Relaxed structures: Pm-3m TmTl(110) on Im-3m Ta(110)

3 cells of TmTl(110) on 8 of Ta(110), with [1-11] along [001]; the film is strained by +2.6% and +2.6% in the plane and −2.5% along its normal. The learned potential PET-MAD placed the film on the substrate, for up to three pairs of terminations. DFT then relaxed up to 6 Å on each side of the interface, with the rest of the substrate held and the rest of the film rigid, and the same atoms of each slab alone.

The interface (40 Ta, 15 Tl and 15 Tm atoms), relaxed in r2SCAN+rVV10:
70
Lattice="3.8036 5.3791 0 -7.6072 5.3791 0 0 0 35.84" pbc="T T F"
Ta -0.95 2.687 6.667
Ta -4.754 5.377 6.667
Ta -1.901 5.377 6.667
Ta 0.952 5.377 6.667
Ta -5.705 8.066 6.667
Ta -2.852 8.066 6.667
Ta 0.001 8.066 6.667
Ta -3.803 10.756 6.667
Ta -1.902 1.344 8.872
Ta 0.951 1.344 8.872
Ta -5.705 4.034 8.872
Ta -2.852 4.034 8.872
Ta 0 4.034 8.872
Ta 2.853 4.034 8.872
Ta -3.803 6.723 8.872
Ta -0.951 6.723 8.872
Ta 0 0 11.236
Ta -3.804 2.69 11.236
Ta -0.951 2.69 11.236
Ta 1.902 2.69 11.236
Ta -4.755 5.379 11.236
Ta -1.902 5.379 11.236
Ta 0.951 5.379 11.236
Ta -2.853 8.069 11.236
Ta -5.704 4.034 13.52
Ta 0.004 4.033 13.533
Ta -6.656 6.714 13.535
Ta -3.802 6.724 13.534
Ta -0.945 6.733 13.533
Ta -1.897 1.344 13.566
Ta -2.859 4.045 13.56
Ta -4.743 9.402 13.562
Ta -0.001 0.001 15.838
Ta -3.794 2.687 15.832
Ta -0.897 2.691 15.813
Ta 1.848 2.662 15.83
Ta -4.762 5.359 15.765
Ta -1.836 5.408 15.826
Ta 0.907 5.381 15.811
Ta -2.834 8.085 15.77
Tl -1.877 1.334 18.329
Tl -3.215 4.548 18.312
Tl -4.344 8.878 18.322
Tm 0.029 4.028 18.492
Tm -6.071 6.094 18.463
Tm -1.477 7.336 18.461
Tm -2.514 3.093 20.963
Tl -5.66 4.027 21.046
Tm 2.613 4.981 20.967
Tm -3.754 6.718 21.032
Tl 0.709 2.276 21.138
Tl -0.619 5.788 21.137
Tl -1.817 1.355 23.628
Tm 0.085 4.044 23.628
Tl -3.085 4.941 23.628
Tm -6.255 5.837 23.628
Tm -1.183 7.63 23.628
Tl -4.353 8.527 23.628
Tl 0.721 2.254 26.24
Tm -2.454 3.149 26.246
Tl -5.618 4.047 26.24
Tm 2.618 4.942 26.246
Tl -0.547 5.84 26.24
Tm -3.721 6.735 26.246
Tm 0.081 4.038 28.875
Tm -6.259 5.831 28.875
Tm -1.187 7.624 28.875
Tl -1.824 1.347 28.994
Tl -3.092 4.933 28.994
Tl -4.36 8.519 28.994

The strained slab of Pm-3m TmTl(110) alone (15 Tl and 15 Tm atoms), relaxed in r2SCAN+rVV10:
30
Lattice="3.8036 5.3791 0 -7.6072 5.3791 0 0 0 24" pbc="T T F"
Tl -1.764 1.365 6.668
Tl -3.03 4.947 6.669
Tl -4.302 8.542 6.669
Tm 0.165 4.072 6.835
Tm -6.166 5.869 6.835
Tm -1.108 7.655 6.837
Tl 0.912 2.306 9.416
Tm -2.266 3.196 9.413
Tl -5.427 4.099 9.416
Tm 2.808 4.99 9.413
Tl -0.355 5.89 9.416
Tm -3.532 6.783 9.416
Tl -1.607 1.419 11.985
Tm 0.295 4.109 11.985
Tl -2.875 5.005 11.985
Tm -6.044 5.902 11.985
Tm -0.973 7.695 11.985
Tl -4.142 8.591 11.985
Tl 0.932 2.318 14.597
Tm -2.243 3.213 14.603
Tl -5.408 4.111 14.597
Tm 2.829 5.006 14.603
Tl -0.336 5.904 14.597
Tm -3.511 6.799 14.603
Tm 0.291 4.102 17.232
Tm -6.048 5.895 17.232
Tm -0.977 7.688 17.232
Tl -1.614 1.411 17.351
Tl -2.882 4.997 17.351
Tl -4.15 8.583 17.351
